Relaxed surfaces of Th13Te12O14 (I4/mmm)

Miller indices refer to the conventional cell with roughly a = 4.1 Å, c = 98.3 Å. A slab's termination, or an adsorbate's site, needn't be the most stable one. Unless it was free, the lattice is the bulk crystal's, which may come from another functional.

A (118) slab (56 O, 48 Te and 52 Th atoms), relaxed in r2SCAN+rVV10 with the first 60 atoms held:
156
Lattice="5.8012 0 0 2.9006 50.5232 0 0 0 27.0531" pbc="T T F"
O 4.351 36.67 11.437
O 7.252 36.67 11.437
Te 5.801 17.882 11.474
Th 2.901 43.264 11.502
Th 2.901 6.116 11.678
O 1.45 12.73 11.748
O 4.351 12.73 11.748
Te 5.801 31.518 11.711
Th 2.901 19.343 11.819
Te 5.801 7.578 12.023
Th 5.801 45.86 12.115
Te 2.901 33.62 12.207
Th 5.801 21.854 12.411
Te 2.901 9.68 12.519
O 4.351 28.468 12.482
O 7.252 28.468 12.482
Th 5.801 35.081 12.552
Th 2.901 48.457 12.728
O 1.45 4.528 12.793
O 4.351 4.528 12.793
Te 2.901 23.316 12.756
Th 5.801 11.141 12.864
Th 2.901 37.592 13.144
Te 5.801 49.913 13.071
O 4.351 44.213 13.216
O 7.252 44.213 13.216
Te 5.801 25.418 13.252
Th 2.901 13.652 13.456
O 1.45 20.266 13.527
O 4.351 20.266 13.527
Te 5.801 39.052 13.489
Te 5.801 1.48 13.564
Th 2.901 26.879 13.597
Te 5.801 15.114 13.801
O 4.351 46.842 13.837
O 7.252 46.842 13.837
Th 2.901 2.939 13.909
Te 2.901 41.141 13.982
Th 5.801 29.39 14.189
Te 2.901 17.216 14.297
O 4.351 36.004 14.26
O 7.252 36.004 14.26
Th 5.801 42.597 14.325
Th 5.801 5.45 14.501
Te 2.901 30.852 14.534
O 1.45 12.064 14.572
O 4.351 12.064 14.572
Th 5.801 18.677 14.642
Te 2.901 6.912 14.846
Th 2.901 45.194 14.938
Te 5.801 32.954 15.03
Th 2.901 21.188 15.234
Te 5.801 9.014 15.342
O 4.351 27.802 15.305
O 7.252 27.802 15.305
Th 2.901 34.415 15.375
O 1.45 3.862 15.616
O 4.351 3.862 15.616
Te 5.801 22.65 15.579
Th 5.801 47.791 15.551
Te 5.802 4.273 7.079
Te 5.86 16.35 7.75
Te 2.903 43.576 7.665
Te 2.902 7.664 8.008
Te 2.891 31.765 8.142
Th 2.943 15.173 8.202
O 1.595 21.469 8.245
Th 2.901 4.45 8.387
Te 3.041 18.572 8.516
O 7.089 47.705 8.473
O 4.471 47.755 8.465
Th 5.791 30.866 8.791
O 4.352 37.241 8.794
O 7.248 37.24 8.793
Th 5.803 43.941 8.916
Th 6.005 20.039 9.048
Th 5.802 6.947 9.054
O 1.629 13.566 9.113
O 4.23 13.564 9.11
Te 5.797 34.116 9.305
Te 5.809 10.317 9.42
Th 2.898 46.666 9.353
Th 2.899 35.914 9.571
Th 2.748 22.597 9.665
Te 5.657 23.876 9.652
Th 5.795 48.888 9.73
O 4.494 29.21 9.774
O 7.079 29.215 9.777
Te 5.796 0.051 10.01
O 1.458 5.288 9.975
O 4.343 5.286 9.976
Th 2.914 11.92 10.075
Th 5.8 38.116 10.076
Te 2.851 26.129 10.306
Te 2.899 2.177 10.442
O 4.421 44.831 10.414
O 7.184 44.829 10.416
Th 5.824 14.343 10.587
Te 2.9 39.826 10.625
O 4.353 20.929 10.674
O 1.45 20.91 10.81
Th 5.784 27.608 10.758
Te 5.801 41.724 10.905
Te 2.912 15.935 11.109
Th 5.801 3.5 11.182
Th 2.89 29.97 11.173
O 4.326 47.464 11.151
O 7.283 47.463 11.157
Th 2.912 10.561 15.88
Te 2.889 24.597 15.944
Th 5.802 37.032 15.871
O 4.376 43.591 15.902
O 7.22 43.592 15.896
Te 2.901 49.331 16.148
O 4.351 19.622 16.243
Th 5.818 12.924 16.295
Te 2.901 0.705 16.428
O 1.448 19.603 16.38
Th 5.779 26.188 16.466
Te 2.902 38.355 16.611
O 4.281 46.224 16.639
O 7.319 46.226 16.637
Te 2.95 14.402 16.747
Th 5.802 2.415 16.977
Th 2.887 28.612 16.978
Te 5.807 40.481 17.043
O 4.343 35.244 17.078
O 7.259 35.245 17.077
O 1.308 11.321 17.279
O 4.523 11.317 17.276
Th 2.907 42.167 17.323
Te 5.945 16.655 17.401
Th 3.053 17.935 17.389
Th 2.902 4.618 17.482
Te 5.793 30.215 17.633
Te 5.805 6.416 17.748
Th 5.803 44.389 17.7
O 1.571 26.967 17.944
O 4.173 26.965 17.94
Th 5.597 20.493 18.005
Th 5.8 33.585 17.999
Th 2.899 47.114 18.137
O 1.449 3.29 18.259
O 4.355 3.291 18.26
Th 5.811 9.666 18.262
Te 2.76 21.959 18.537
O 4.231 43.3 18.588
O 7.414 43.35 18.58
Th 2.9 36.081 18.666
O 4.206 19.063 18.808
Te 2.91 8.766 18.911
Th 2.859 25.359 18.851
Te 2.899 32.868 19.045
Te 5.742 24.181 19.303
Te 5.799 47.479 19.388
Te 5.801 36.259 19.974
